Relaxed point defects in Rh3WRe2 (Pmma)

Each is one defect in a periodic cell, named by the atoms that it adds and removes. Nearby atoms may have rearranged, and its site needn't be the most stable one. Unless it was free, the lattice is the bulk crystal's, which may come from another functional.

One W vacancy (Re16Rh24W7), relaxed in r2SCAN:
47
Lattice="0 8.1319 -4.8007 0 -8.1319 -4.8007 -8.7371 0 4.8007" pbc="T T T"
Rh -1.088 -2.694 -6.382
Rh -5.452 0.001 -6.416
Rh -1.1 -0.001 -6.416
Rh -1.111 2.689 -6.37
Re -3.283 -1.352 -5.586
Re -3.27 1.352 -5.586
W -5.539 -4.066 -4.064
W -1.014 4.066 -4.064
Re -1.094 -6.786 -4.018
Re -5.482 -1.351 -4.037
Re -1.094 -1.346 -4.018
Re -5.459 1.346 -4.018
Re -1.071 1.351 -4.037
Re -1.071 6.781 -4.037
W -1.087 -4.066 -3.948
W -5.465 4.066 -3.948
Rh -3.316 -5.433 -3.225
Rh -7.645 -2.681 -3.175
Rh -3.316 -2.698 -3.225
Rh -7.645 0.007 -3.18
Rh -3.276 0 -3.196
Rh -7.645 2.686 -3.209
Rh -3.237 2.698 -3.225
Rh -3.237 5.433 -3.225
Rh -5.465 -5.438 -1.581
Rh -5.465 -2.694 -1.581
Rh -1.111 -2.689 -1.569
Rh -5.452 -0.001 -1.616
Rh -1.1 0.001 -1.616
Rh -5.442 2.689 -1.569
Rh -1.088 2.694 -1.581
Rh -5.442 5.443 -1.569
Re -7.645 -6.813 -0.751
W -7.645 -4.066 -0.826
W -3.298 -4.066 -0.826
Re -3.27 -1.352 -0.785
Re -7.645 -1.319 -0.751
Re -7.645 1.375 -0.785
Re -3.283 1.352 -0.785
W -3.255 4.066 -0.826
Re -7.645 6.757 -0.785
Re -5.459 -1.346 0.782
Re -5.482 1.351 0.764
Rh -7.645 -2.686 1.592
Rh -7.645 -0.007 1.621
Rh -3.276 0 1.605
Rh -7.645 2.681 1.626

One Re vacancy (Re15Rh24W8), relaxed in r2SCAN:
47
Lattice="0 8.1319 -4.8007 0 -8.1319 -4.8007 -8.7371 0 4.8007" pbc="T T T"
Rh -1.103 -2.692 -6.394
Rh -5.457 -0.003 -6.399
Rh -1.115 -0.008 -6.4
Rh -1.099 2.684 -6.37
Re -3.273 -1.349 -5.584
Re -3.265 1.341 -5.566
Re -1.088 1.341 -4.059
Re -1.062 -6.794 -4
W -5.478 -4.087 -3.971
W -1.087 -4.072 -3.969
Re -5.454 -1.35 -4.018
Re -1.065 -1.329 -4.036
Re -5.491 1.338 -4
W -1.075 4.045 -3.971
W -5.466 4.06 -3.969
Re -1.098 6.782 -4.018
Rh -3.305 -5.456 -3.215
Rh -7.645 -2.686 -3.223
Rh -3.27 -2.69 -3.221
Rh -7.645 -0.011 -3.19
Rh -3.245 0 -3.189
Rh -7.645 2.691 -3.218
Rh -3.248 2.676 -3.215
Rh -3.283 5.442 -3.221
Rh -5.456 -5.451 -1.564
Rh -5.45 -2.692 -1.593
Rh -1.091 -2.689 -1.59
Rh -5.438 -0.008 -1.599
Rh -1.096 -0.003 -1.599
Rh -5.453 2.684 -1.57
Rh -1.096 2.681 -1.564
Rh -5.462 5.443 -1.59
W -7.645 4.011 -0.851
Re -7.645 -6.796 -0.776
W -3.254 -4.074 -0.837
W -7.645 -4.042 -0.825
Re -7.645 -1.334 -0.79
Re -3.279 -1.349 -0.783
Re -3.288 1.341 -0.766
W -3.299 4.058 -0.837
Re -7.645 6.781 -0.761
Re -5.464 1.341 0.742
Re -5.488 -1.329 0.765
Rh -7.645 -2.694 1.593
Rh -7.645 -0.004 1.632
Rh -3.308 0 1.612
Rh -7.645 2.687 1.606

One Rh vacancy (Re16Rh23W8), relaxed in r2SCAN:
47
Lattice="0 8.1319 -4.8007 0 -8.1319 -4.8007 -8.7371 0 4.8007" pbc="T T T"
Rh -1.081 0 -6.457
Rh -1.082 -2.678 -6.395
Rh -5.456 0 -6.426
Rh -1.082 2.678 -6.395
Re -3.284 -1.344 -5.57
Re -3.284 1.344 -5.57
Re -1.069 -6.828 -4.017
W -5.463 -4.072 -3.974
W -1.09 -4.06 -3.974
Re -5.484 -1.303 -4.017
Re -1.097 -1.349 -4.029
Re -5.484 1.303 -4.017
Re -1.097 1.349 -4.029
W -5.463 4.072 -3.974
W -1.09 4.06 -3.974
Re -1.069 6.828 -4.017
Rh -3.271 -5.448 -3.207
Rh -7.645 -2.68 -3.206
Rh -3.282 -2.683 -3.207
Rh -3.271 0 -3.184
Rh -7.645 2.68 -3.206
Rh -3.282 2.683 -3.207
Rh -3.271 5.448 -3.207
Rh -5.472 0 -1.656
Rh -5.456 -5.445 -1.595
Rh -5.471 -2.678 -1.594
Rh -1.097 -2.687 -1.595
Rh -1.097 0 -1.625
Rh -5.471 2.678 -1.594
Rh -1.097 2.687 -1.595
Rh -5.456 5.445 -1.595
W -7.645 -4.072 -0.829
W -3.276 -4.066 -0.828
Re -7.645 -1.334 -0.79
Re -3.269 -1.344 -0.769
Re -7.645 1.334 -0.79
Re -3.269 1.344 -0.769
W -7.645 4.072 -0.829
W -3.276 4.066 -0.828
Re -7.645 -6.815 -0.742
Re -7.645 6.815 -0.742
Re -5.456 -1.349 0.772
Re -5.456 1.349 0.772
Rh -7.645 -2.669 1.584
Rh -7.645 0 1.603
Rh -3.282 0 1.617
Rh -7.645 2.669 1.584
